Relaxed structures from a DFT study of interstitial N at the metastable form of the coincidence interface of Al-terminated θ-CuAl2(001) with Ta-terminated WC-type TaN(0001)

They can include metastable forms and reference structures, such as a clean host or a free molecule. Learned potentials proposed many of the starting structures, and made any amorphous part.

A periodic cell (Al62Cu31N46Ta60), relaxed in r2SCAN with the first 48 atoms held:
199
Lattice="6.0007 6.0007 0 -12.0015 6.0007 0 -0.606 -0.1212 23.9864" pbc="T T T"
Cu -1.66 2.664 0.039
Cu 0.031 4.351 0.043
Al -8.391 5.079 0.221
Al -3.814 6.517 0.208
Al -0.982 6.486 0.233
Al 1.763 6.913 0.218
Al -7.09 9.76 0.18
Al -3.794 3.675 0.252
Al -6.525 7.131 0.318
Al -4.448 9.22 0.32
Al 0.665 2.027 0.424
Al 2.387 4.179 0.419
Al 4.504 6.298 0.414
Al -0.2 8.895 1.339
N -9.244 5.205 20.308
N -4.458 6.418 20.344
N -7.236 7.208 20.335
N -5.248 9.198 20.336
N -0.849 2.811 20.407
N -3.647 3.6 20.357
N -6.449 4.395 20.377
N 1.171 4.793 20.398
N -1.64 5.608 20.356
N -12.043 5.995 20.354
N 3.167 6.791 20.399
N 0.359 7.603 20.383
N -10.034 8.004 20.353
N -2.434 8.411 20.378
N -8.046 10.007 20.364
Ta -4.007 1.992 21.831
Ta -2.058 4.021 21.84
Ta -4.83 4.807 21.794
Ta -7.667 5.622 21.779
Ta -0.032 5.969 21.827
Ta -10.415 6.375 21.762
Ta -2.847 6.792 21.793
Ta -8.406 8.381 21.798
Ta -3.663 9.628 21.781
Ta -6.42 10.367 21.802
Ta -1.217 1.165 21.878
Ta 0.796 3.179 21.876
Ta 2.786 5.175 21.927
Ta -5.641 7.603 21.858
Ta -0.816 8.777 21.917
Cu -6.507 4.689 23.848
Cu -2.725 8.471 23.845
Cu -11.469 5.581 23.948
Cu -9.609 7.434 23.943
Cu 0.597 5.552 1.948
Cu -8.281 8.47 1.936
Cu -2.849 1.998 1.964
Cu -5.377 5.329 2.049
Cu -5.812 10.93 1.96
Cu -2.673 8.089 2.061
Al -1.381 3.992 2.464
Al -9.73 6.34 2.526
Al -0.606 1.166 3.05
Al 1.406 3.216 2.982
Al -7.817 4.356 3.196
Al -6.544 7.259 3.237
Al -4.608 3.208 3.345
Al -3.325 5.984 3.284
Al 2.469 6.11 3.344
Al -4.628 9.164 3.275
Al -0.594 7.283 3.371
Al -7.678 10.279 3.36
Cu -2.619 2.212 4.335
Cu 0.306 5.159 4.264
Cu -8.701 8.127 4.277
Cu -5.649 5.222 4.389
Cu -5.579 11.177 4.366
Cu -2.635 8.232 4.453
Al -0.617 3.143 5.396
Al -7.777 6.119 5.407
Al -10.773 7.231 5.418
Al 2.301 4.154 5.5
Al 4.329 6.145 5.532
Al -4.665 7.248 5.506
Al 1.314 7.245 5.54
Al -6.631 9.07 5.535
Al -3.578 4.262 5.597
Al -1.765 6.157 5.599
Al -0.621 9.169 5.585
Al -3.617 10.21 5.716
Cu -2.597 2.165 6.738
Cu 0.273 5.114 6.665
Cu -8.847 8.073 6.723
Cu -5.761 5.229 6.751
Cu -5.693 11.204 6.792
Cu -2.687 8.239 6.981
Al 4.024 4.22 7.671
Al -0.47 7.269 7.655
Al -4.541 3.445 7.924
Al -5.276 8.363 7.908
Al -1.674 4.12 8.032
Al -3.473 6.159 8.008
Al 2.182 6.195 8.008
Al -7.873 6.185 8.093
Al 1.318 3.41 8.192
Al -1.105 0.776 8.375
Cu -3.618 10.224 8.423
Al -7.21 3.644 8.475
Al -10.467 6.637 8.459
Cu -5.684 5.922 8.967
Cu -2.915 2.221 9.123
Cu 0.078 5.45 9.102
Cu -8.602 8.323 9.136
Cu -6.02 10.517 9.07
N -0.833 8.882 10.231
Al 0.485 7.531 10.589
Al -0.894 2.822 10.768
Al -9.352 5.253 10.817
Al -1.637 5.573 10.82
Al -4.356 6.433 10.838
Al -7.148 7.128 10.753
Al -5.162 9.187 10.847
Al -7.867 10.058 10.757
Al -3.607 3.671 10.888
Al -6.356 4.578 10.913
Al 1.381 4.637 10.854
Cu -12.027 6.139 10.895
Al 3.341 6.68 10.892
Al -10.209 7.937 10.892
Al -2.529 8.444 10.866
Ta -1.198 1.204 13.148
Ta -4.012 1.984 13.098
Ta 0.782 3.205 13.115
Ta -1.991 3.992 13.115
Ta -4.796 4.794 13.129
Ta 2.797 5.192 13.112
Ta -7.636 5.604 13.091
Ta -0.003 6.012 13.094
Ta -10.416 6.395 13.141
Ta -2.793 6.8 13.112
Ta -5.613 7.598 13.089
Ta -8.409 8.402 13.099
Ta -0.802 8.801 13.116
Ta -3.609 9.608 13.128
Ta -6.4 10.404 13.119
N -0.826 2.814 14.599
N -3.618 3.597 14.578
N -6.425 4.4 14.571
N 1.181 4.808 14.583
N -9.229 5.205 14.588
N -1.615 5.615 14.574
N -12.029 6.007 14.591
N -4.422 6.414 14.579
N 3.18 6.801 14.585
N -7.228 7.212 14.565
N 0.372 7.613 14.576
N -10.025 8.016 14.579
N -2.407 8.403 14.575
N -5.227 9.208 14.577
N -8.022 10.006 14.575
Ta -1.226 1.204 16.032
Ta -4.023 2 16.021
Ta 0.776 3.206 16.029
Ta -2.023 4.003 16.025
Ta -4.821 4.8 16.017
Ta 2.776 5.203 16.028
Ta -7.622 5.601 16.007
Ta -0.02 6.003 16.019
Ta -10.426 6.405 16.02
Ta -2.82 6.801 16.017
Ta -5.623 7.602 16.008
Ta -8.425 8.404 16.01
Ta -0.819 8.801 16.022
Ta -3.622 9.6 16.015
Ta -6.425 10.402 16.017
N -0.831 2.806 17.487
N -3.63 3.601 17.475
N -6.43 4.401 17.468
N 1.17 4.805 17.486
N -9.23 5.203 17.456
N -1.627 5.605 17.475
N -12.038 6.007 17.471
N -4.431 6.404 17.464
N 3.169 6.804 17.487
N -7.23 7.205 17.457
N 0.372 7.603 17.479
N -10.034 8.011 17.468
N -2.425 8.403 17.47
N -5.232 9.203 17.46
N -8.035 10.008 17.47
Ta -1.234 1.202 18.947
Ta -4.033 1.997 18.937
Ta 0.766 3.202 18.945
Ta -2.032 4 18.933
Ta -4.834 4.798 18.919
Ta 2.767 5.201 18.948
Ta -7.631 5.598 18.904
Ta -0.029 6.001 18.936
Ta -10.436 6.403 18.904
Ta -2.831 6.801 18.919
Ta -5.634 7.6 18.912
Ta -8.434 8.403 18.913
Ta -0.831 8.799 18.942
Ta -3.63 9.598 18.906
Ta -6.436 10.402 18.916

A periodic cell (Al62Cu31N46Ta60), relaxed in r2SCAN with the first 48 atoms held:
199
Lattice="6.0007 6.0007 0 -12.0015 6.0007 0 -0.606 -0.1212 23.9864" pbc="T T T"
Cu -1.66 2.664 0.039
Cu 0.031 4.351 0.043
Al -8.391 5.079 0.221
Al -3.814 6.517 0.208
Al -0.982 6.486 0.233
Al 1.763 6.913 0.218
Al -7.09 9.76 0.18
Al -3.794 3.675 0.252
Al -6.525 7.131 0.318
Al -4.448 9.22 0.32
Al 0.665 2.027 0.424
Al 2.387 4.179 0.419
Al 4.504 6.298 0.414
Al -0.2 8.895 1.339
N -9.244 5.205 20.308
N -4.458 6.418 20.344
N -7.236 7.208 20.335
N -5.248 9.198 20.336
N -0.849 2.811 20.407
N -3.647 3.6 20.357
N -6.449 4.395 20.377
N 1.171 4.793 20.398
N -1.64 5.608 20.356
N -12.043 5.995 20.354
N 3.167 6.791 20.399
N 0.359 7.603 20.383
N -10.034 8.004 20.353
N -2.434 8.411 20.378
N -8.046 10.007 20.364
Ta -4.007 1.992 21.831
Ta -2.058 4.021 21.84
Ta -4.83 4.807 21.794
Ta -7.667 5.622 21.779
Ta -0.032 5.969 21.827
Ta -10.415 6.375 21.762
Ta -2.847 6.792 21.793
Ta -8.406 8.381 21.798
Ta -3.663 9.628 21.781
Ta -6.42 10.367 21.802
Ta -1.217 1.165 21.878
Ta 0.796 3.179 21.876
Ta 2.786 5.175 21.927
Ta -5.641 7.603 21.858
Ta -0.816 8.777 21.917
Cu -6.507 4.689 23.848
Cu -2.725 8.471 23.845
Cu -11.469 5.581 23.948
Cu -9.609 7.434 23.943
Cu -5.762 10.886 1.936
Cu -2.824 2.013 1.951
Cu -5.277 5.319 2.05
Cu 0.656 5.528 1.969
Cu -8.219 8.452 1.95
Cu -2.589 8.031 2.058
Al -1.285 3.968 2.461
Al -9.658 6.334 2.536
Al -0.526 1.172 2.998
Al 1.504 3.22 3.011
Al -7.687 4.396 3.221
Al -3.204 5.972 3.322
Al -6.463 7.244 3.255
Al -4.508 9.183 3.252
Al -7.639 10.332 3.324
Al -4.53 3.209 3.355
Al 2.526 6.177 3.361
Al -0.492 7.278 3.392
Cu -2.444 2.277 4.297
Cu 0.443 5.186 4.315
Cu -8.572 8.132 4.303
Cu -5.45 11.257 4.29
Cu -5.504 5.25 4.403
Cu -2.521 8.249 4.442
Al -0.392 3.157 5.474
Al 2.499 4.215 5.548
Al 4.486 6.201 5.524
Al -10.574 7.232 5.519
Al -4.539 7.292 5.504
Al -6.531 9.164 5.451
Al -6.516 3.225 5.561
Al -3.374 4.295 5.592
Al -7.583 6.131 5.608
Al 1.439 7.333 5.601
Al -3.452 10.274 5.635
Al -1.611 6.241 5.704
Cu -2.407 2.221 6.679
Cu 0.501 5.231 6.697
Cu -8.578 8.169 6.729
Cu -5.536 11.215 6.723
Cu -5.42 5.266 6.754
Cu -2.581 8.296 6.974
Al -5.039 8.861 7.625
Al -0.365 7.442 7.791
Al -7.718 10.301 7.772
Al -4.354 3.256 7.887
Al -1.483 4.246 7.908
Al 2.451 6.269 8.022
Al -0.394 1.2 8.085
Al 1.435 3.336 8.129
Al -7.255 4.137 8.058
Al -9.571 6.266 8.072
Al -6.721 6.952 8.132
Al -3.263 6.367 8.34
Cu -3.418 9.898 8.94
Cu -2.435 2.242 9.023
Cu -5.281 5.087 9.097
Cu 0.261 5.539 9.074
Cu -5.679 10.892 9.075
Cu -8.515 8.342 9.16
N -2.841 6.784 10.197
Al -7.837 10.156 10.732
Al -0.865 2.776 10.813
Al -3.705 3.552 10.759
Al -1.564 5.495 10.754
Al -7.21 7.135 10.819
Al 0.387 7.504 10.773
Al -10.248 7.886 10.796
Al -2.426 8.498 10.79
Al -5.193 9.239 10.841
Al -6.614 4.39 10.864
Al 1.379 4.598 10.858
Al -9.378 5.312 10.87
Al -4.562 6.44 10.885
Al 3.182 6.773 10.856
Cu -0.147 0.179 10.995
Ta -4.052 1.98 13.098
Ta 0.753 3.192 13.109
Ta -2.054 3.993 13.082
Ta -4.838 4.777 13.121
Ta 2.77 5.193 13.106
Ta -7.647 5.601 13.092
Ta -0.044 5.981 13.119
Ta -10.438 6.401 13.137
Ta -2.836 6.785 13.126
Ta -5.643 7.612 13.09
Ta -8.445 8.413 13.092
Ta -0.839 8.773 13.087
Ta -3.631 9.588 13.133
Ta -6.428 10.404 13.127
Ta -1.249 1.202 13.161
N -0.853 2.81 14.59
N -3.653 3.595 14.576
N -6.453 4.398 14.568
N 1.159 4.796 14.585
N -9.247 5.204 14.582
N -1.655 5.604 14.575
N -12.053 6.008 14.591
N -4.444 6.403 14.57
N 3.144 6.801 14.593
N -7.252 7.213 14.564
N 0.347 7.592 14.576
N -10.046 8.015 14.578
N -2.44 8.384 14.577
N -5.244 9.208 14.579
N -8.046 10.007 14.575
Ta -1.246 1.201 16.033
Ta -4.046 1.995 16.022
Ta 0.756 3.202 16.027
Ta -2.046 3.997 16.019
Ta -4.844 4.795 16.012
Ta 2.756 5.199 16.028
Ta -7.642 5.599 16.006
Ta -0.043 5.995 16.021
Ta -10.444 6.403 16.017
Ta -2.842 6.795 16.019
Ta -5.643 7.6 16.008
Ta -8.442 8.402 16.009
Ta -0.841 8.795 16.016
Ta -3.64 9.598 16.013
Ta -6.443 10.402 16.018
N -0.846 2.804 17.486
N -3.645 3.598 17.473
N -6.444 4.396 17.465
N 1.157 4.801 17.486
N -9.243 5.202 17.456
N -1.642 5.599 17.475
N -12.05 6.006 17.471
N -4.446 6.401 17.464
N 3.154 6.801 17.488
N -7.243 7.203 17.456
N 0.356 7.6 17.478
N -10.047 8.009 17.468
N -2.438 8.401 17.468
N -5.244 9.201 17.46
N -8.048 10.006 17.471
Ta -1.242 1.201 18.947
Ta -4.041 1.995 18.936
Ta 0.758 3.2 18.945
Ta -2.04 3.998 18.932
Ta -4.842 4.797 18.918
Ta 2.76 5.2 18.948
Ta -7.638 5.597 18.903
Ta -0.037 5.999 18.936
Ta -10.443 6.402 18.904
Ta -2.839 6.8 18.919
Ta -5.64 7.599 18.911
Ta -8.44 8.402 18.913
Ta -0.838 8.798 18.94
Ta -3.637 9.598 18.905
Ta -6.442 10.4 18.916

A periodic cell (Al62Cu31N46Ta60), relaxed in r2SCAN with the first 48 atoms held:
199
Lattice="6.0007 6.0007 0 -12.0015 6.0007 0 -0.606 -0.1212 23.9864" pbc="T T T"
Cu -1.66 2.664 0.039
Cu 0.031 4.351 0.043
Al -8.391 5.079 0.221
Al -3.814 6.517 0.208
Al -0.982 6.486 0.233
Al 1.763 6.913 0.218
Al -7.09 9.76 0.18
Al -3.794 3.675 0.252
Al -6.525 7.131 0.318
Al -4.448 9.22 0.32
Al 0.665 2.027 0.424
Al 2.387 4.179 0.419
Al 4.504 6.298 0.414
Al -0.2 8.895 1.339
N -9.244 5.205 20.308
N -4.458 6.418 20.344
N -7.236 7.208 20.335
N -5.248 9.198 20.336
N -0.849 2.811 20.407
N -3.647 3.6 20.357
N -6.449 4.395 20.377
N 1.171 4.793 20.398
N -1.64 5.608 20.356
N -12.043 5.995 20.354
N 3.167 6.791 20.399
N 0.359 7.603 20.383
N -10.034 8.004 20.353
N -2.434 8.411 20.378
N -8.046 10.007 20.364
Ta -4.007 1.992 21.831
Ta -2.058 4.021 21.84
Ta -4.83 4.807 21.794
Ta -7.667 5.622 21.779
Ta -0.032 5.969 21.827
Ta -10.415 6.375 21.762
Ta -2.847 6.792 21.793
Ta -8.406 8.381 21.798
Ta -3.663 9.628 21.781
Ta -6.42 10.367 21.802
Ta -1.217 1.165 21.878
Ta 0.796 3.179 21.876
Ta 2.786 5.175 21.927
Ta -5.641 7.603 21.858
Ta -0.816 8.777 21.917
Cu -6.507 4.689 23.848
Cu -2.725 8.471 23.845
Cu -11.469 5.581 23.948
Cu -9.609 7.434 23.943
Cu -8.266 8.46 1.948
Cu -5.805 10.91 1.932
Cu -2.839 1.991 1.963
Cu -5.317 5.334 2.039
Cu 0.611 5.531 1.98
Cu -2.626 8.04 2.056
Al -1.344 3.976 2.458
Al -9.713 6.341 2.529
Al -0.585 1.185 3.009
Al 1.438 3.23 3.012
Al -7.754 4.378 3.208
Al -6.532 7.229 3.248
Al -4.585 9.173 3.229
Al -4.562 3.208 3.343
Al -3.254 5.963 3.309
Al -7.703 10.337 3.309
Al 2.449 6.167 3.397
Al -0.531 7.288 3.398
Cu -2.538 2.253 4.33
Cu 0.343 5.16 4.341
Cu -8.658 8.115 4.287
Cu -5.541 11.251 4.287
Cu -5.595 5.22 4.374
Cu -2.594 8.231 4.432
Al -6.621 9.142 5.435
Al -0.508 3.121 5.52
Al 4.37 6.17 5.529
Al -10.664 7.224 5.523
Al -4.638 7.255 5.483
Al 2.374 4.195 5.568
Al -3.51 4.277 5.612
Al -7.681 6.102 5.583
Al 1.311 7.247 5.645
Al -0.586 9.189 5.576
Al -3.558 10.27 5.586
Al -1.691 6.22 5.677
Cu -2.567 2.183 6.696
Cu -5.547 5.204 6.727
Cu -8.668 8.14 6.709
Cu -5.641 11.223 6.71
Cu 0.346 5.169 6.772
Cu -2.665 8.314 6.93
Al -5.089 8.894 7.57
Al -7.816 10.279 7.751
Al -4.682 3.08 7.866
Al -1.783 4.282 7.873
Al -3.587 6.367 8.019
Al -0.684 7.258 7.984
Al 1.299 3.124 8.067
Al -7.336 4.159 8.059
Al -9.59 6.138 8.05
Al 2.245 6.173 8.105
Al -6.763 6.962 8.053
Al -0.621 1.045 8.204
Cu -2.7 2.226 9.016
Cu -3.429 9.713 9.025
Cu -5.721 10.776 9.048
Cu -5.311 5.122 9.104
Cu -8.53 8.303 9.12
Cu 0.049 5.282 9.181
Al -0.689 3.016 10.129
Al -3.783 3.634 10.711
Al 0.385 7.49 10.7
Al -7.774 10.091 10.71
Al 1.546 4.604 10.807
Al -1.752 5.698 10.751
Al -4.44 6.482 10.833
Al 3.265 6.746 10.822
Al -7.185 7.102 10.786
Al -10.18 7.821 10.774
Al -2.419 8.389 10.844
Al -5.149 9.177 10.841
Al -6.624 4.363 10.868
Al -9.355 5.263 10.872
Cu -12.036 6.033 10.992
N -0.867 2.796 11.929
Ta -4.054 1.985 13.085
Ta 0.786 3.205 13.126
Ta -2.033 3.997 13.096
Ta -4.835 4.791 13.111
Ta 2.808 5.205 13.1
Ta -7.634 5.601 13.095
Ta -0.01 6.001 13.106
Ta -10.414 6.406 13.142
Ta -2.827 6.792 13.108
Ta -5.632 7.6 13.085
Ta -8.416 8.418 13.093
Ta -0.828 8.785 13.098
Ta -6.406 10.401 13.127
Ta -1.215 1.205 13.165
Ta -3.618 9.597 13.152
N -0.835 2.815 14.589
N -3.641 3.599 14.57
N -6.441 4.399 14.57
N 1.179 4.806 14.583
N -9.233 5.205 14.59
N -1.629 5.603 14.572
N -12.035 6.01 14.597
N -4.439 6.407 14.57
N 3.165 6.808 14.592
N -7.239 7.214 14.564
N 0.361 7.594 14.573
N -10.028 8.019 14.584
N -2.427 8.395 14.58
N -5.233 9.207 14.582
N -8.028 10.009 14.578
Ta -1.233 1.202 16.037
Ta -4.032 1.999 16.016
Ta 0.772 3.207 16.03
Ta -2.035 4.003 16.019
Ta -4.832 4.797 16.01
Ta 2.77 5.204 16.028
Ta -7.631 5.6 16.009
Ta -0.029 5.998 16.017
Ta -10.431 6.406 16.018
Ta -2.831 6.795 16.015
Ta -5.632 7.6 16.008
Ta -8.43 8.405 16.011
Ta -0.83 8.797 16.018
Ta -3.629 9.598 16.018
Ta -6.431 10.404 16.021
N -0.837 2.807 17.485
N -3.638 3.599 17.472
N -6.436 4.397 17.466
N 1.166 4.805 17.486
N -9.235 5.203 17.458
N -1.634 5.602 17.473
N -12.041 6.007 17.473
N -4.438 6.402 17.462
N 3.162 6.804 17.488
N -7.235 7.204 17.457
N 0.365 7.602 17.477
N -10.038 8.011 17.47
N -2.43 8.4 17.469
N -5.237 9.201 17.462
N -8.04 10.008 17.472
Ta -1.237 1.203 18.948
Ta -4.037 1.997 18.935
Ta 0.763 3.202 18.945
Ta -2.036 3.999 18.931
Ta -4.837 4.797 18.917
Ta 2.764 5.201 18.948
Ta -7.633 5.597 18.904
Ta -0.033 6.001 18.935
Ta -10.438 6.403 18.905
Ta -2.834 6.8 18.918
Ta -5.636 7.599 18.912
Ta -8.436 8.403 18.913
Ta -0.834 8.798 18.94
Ta -3.633 9.598 18.906
Ta -6.438 10.401 18.916

A periodic cell (Al62Cu31N46Ta60), relaxed in r2SCAN with the first 48 atoms held:
199
Lattice="6.0007 6.0007 0 -12.0015 6.0007 0 -0.606 -0.1212 23.9864" pbc="T T T"
Cu -1.66 2.664 0.039
Cu 0.031 4.351 0.043
Al -8.391 5.079 0.221
Al -3.814 6.517 0.208
Al -0.982 6.486 0.233
Al 1.763 6.913 0.218
Al -7.09 9.76 0.18
Al -3.794 3.675 0.252
Al -6.525 7.131 0.318
Al -4.448 9.22 0.32
Al 0.665 2.027 0.424
Al 2.387 4.179 0.419
Al 4.504 6.298 0.414
Al -0.2 8.895 1.339
N -9.244 5.205 20.308
N -4.458 6.418 20.344
N -7.236 7.208 20.335
N -5.248 9.198 20.336
N -0.849 2.811 20.407
N -3.647 3.6 20.357
N -6.449 4.395 20.377
N 1.171 4.793 20.398
N -1.64 5.608 20.356
N -12.043 5.995 20.354
N 3.167 6.791 20.399
N 0.359 7.603 20.383
N -10.034 8.004 20.353
N -2.434 8.411 20.378
N -8.046 10.007 20.364
Ta -4.007 1.992 21.831
Ta -2.058 4.021 21.84
Ta -4.83 4.807 21.794
Ta -7.667 5.622 21.779
Ta -0.032 5.969 21.827
Ta -10.415 6.375 21.762
Ta -2.847 6.792 21.793
Ta -8.406 8.381 21.798
Ta -3.663 9.628 21.781
Ta -6.42 10.367 21.802
Ta -1.217 1.165 21.878
Ta 0.796 3.179 21.876
Ta 2.786 5.175 21.927
Ta -5.641 7.603 21.858
Ta -0.816 8.777 21.917
Cu -6.507 4.689 23.848
Cu -2.725 8.471 23.845
Cu -11.469 5.581 23.948
Cu -9.609 7.434 23.943
Cu -8.171 8.374 1.941
Cu -5.761 10.839 1.926
Cu -2.802 1.94 1.954
Cu 0.649 5.481 1.959
Cu -2.573 7.925 2.046
Cu -5.273 5.215 2.061
Al -1.309 3.923 2.469
Al -9.651 6.247 2.544
Al -0.524 1.091 3.007
Al 1.526 3.125 2.983
Al -7.726 4.263 3.242
Al -4.54 9.051 3.211
Al -3.241 5.853 3.314
Al 2.516 6.056 3.334
Al -6.453 7.095 3.263
Al -7.632 10.226 3.327
Al -4.535 3.088 3.356
Al -0.499 7.183 3.377
Cu -2.494 2.116 4.314
Cu 0.411 5.028 4.282
Cu -8.575 7.979 4.263
Cu -5.463 11.126 4.276
Cu -5.544 5.075 4.431
Cu -2.571 8.09 4.432
Al -0.435 2.953 5.418
Al -6.511 8.983 5.427
Al 2.474 4.035 5.506
Al 4.445 6.006 5.494
Al -10.561 7.076 5.507
Al -3.494 4.116 5.618
Al -7.589 5.953 5.592
Al -1.62 6.056 5.597
Al -4.582 7.071 5.553
Al 1.387 7.074 5.62
Al -0.547 9.005 5.596
Al -3.491 10.119 5.6
Cu -2.514 1.959 6.68
Cu 0.446 4.99 6.689
Cu -8.518 7.971 6.686
Cu -5.555 11.025 6.682
Cu -5.544 4.909 6.84
Cu -2.599 8.152 6.93
Al -1.759 4.077 7.704
Al -5.034 8.743 7.651
Al -7.698 10.128 7.741
Al 1.476 2.905 7.87
Al -0.47 0.924 8.028
Al -4.457 2.869 8.028
Al -3.542 6.203 8.014
Al 2.371 5.936 8.139
Al -9.64 6.139 8.089
Al -6.686 6.723 8.12
Al -0.819 6.682 8.07
Al -7.012 3.495 8.389
N 0.119 7.998 8.944
Cu -2.377 2.082 9.014
Cu 0.127 4.62 9.005
Cu -3.324 9.745 8.963
Cu -8.452 8.182 9.114
Cu -5.646 10.748 9.085
Cu -5.158 4.997 9.215
Al -7.848 10.104 10.693
Al -0.81 2.887 10.763
Al -3.543 3.584 10.752
Al -1.534 5.589 10.801
Al -4.355 6.497 10.826
Al -7.153 7.13 10.834
Al 0.356 7.696 10.795
Al -10.171 7.968 10.812
Al -5.138 9.158 10.837
Cu -0.144 0.247 10.913
Al -6.687 4.461 10.926
Al 1.315 4.835 10.932
Al -9.426 5.312 10.852
Al 3.205 6.791 10.901
Al -2.439 8.445 10.898
Ta -1.221 1.239 13.148
Ta -4.038 2.024 13.094
Ta 0.777 3.227 13.116
Ta -2.025 4.029 13.088
Ta -4.831 4.809 13.107
Ta 2.804 5.217 13.117
Ta -7.655 5.637 13.113
Ta -0.016 6.032 13.124
Ta -10.43 6.433 13.126
Ta -2.823 6.809 13.119
Ta -5.63 7.616 13.094
Ta -8.427 8.438 13.099
Ta -0.83 8.82 13.117
Ta -6.41 10.426 13.097
Ta -3.626 9.626 13.152
N -0.839 2.839 14.591
N -3.64 3.624 14.57
N -6.442 4.428 14.575
N 1.172 4.828 14.586
N -9.247 5.232 14.593
N -1.631 5.627 14.579
N -12.044 6.031 14.58
N -4.439 6.42 14.571
N 3.166 6.827 14.586
N -7.241 7.236 14.571
N 0.363 7.627 14.588
N -10.033 8.037 14.579
N -2.437 8.417 14.586
N -5.241 9.226 14.576
N -8.027 10.027 14.575
Ta -1.235 1.22 16.029
Ta -4.034 2.016 16.022
Ta 0.767 3.223 16.027
Ta -2.034 4.018 16.019
Ta -4.835 4.814 16.012
Ta 2.768 5.22 16.028
Ta -7.635 5.618 16.014
Ta -0.03 6.017 16.025
Ta -10.437 6.422 16.016
Ta -2.833 6.813 16.018
Ta -5.635 7.616 16.009
Ta -8.434 8.421 16.012
Ta -0.833 8.815 16.024
Ta -3.634 9.615 16.017
Ta -6.435 10.42 16.012
N -0.838 2.817 17.485
N -3.638 3.611 17.474
N -6.438 4.41 17.469
N 1.164 4.815 17.487
N -9.239 5.215 17.459
N -1.635 5.613 17.476
N -12.044 6.018 17.47
N -4.439 6.413 17.465
N 3.163 6.815 17.487
N -7.238 7.216 17.46
N 0.364 7.614 17.481
N -10.041 8.022 17.468
N -2.433 8.412 17.472
N -5.241 9.214 17.461
N -8.041 10.02 17.471
Ta -1.238 1.208 18.946
Ta -4.037 2.002 18.936
Ta 0.762 3.207 18.945
Ta -2.036 4.005 18.931
Ta -4.838 4.803 18.918
Ta 2.764 5.207 18.948
Ta -7.635 5.603 18.905
Ta -0.033 6.006 18.937
Ta -10.44 6.409 18.904
Ta -2.835 6.806 18.919
Ta -5.637 7.606 18.912
Ta -8.438 8.409 18.913
Ta -0.835 8.805 18.942
Ta -3.635 9.604 18.906
Ta -6.44 10.408 18.915
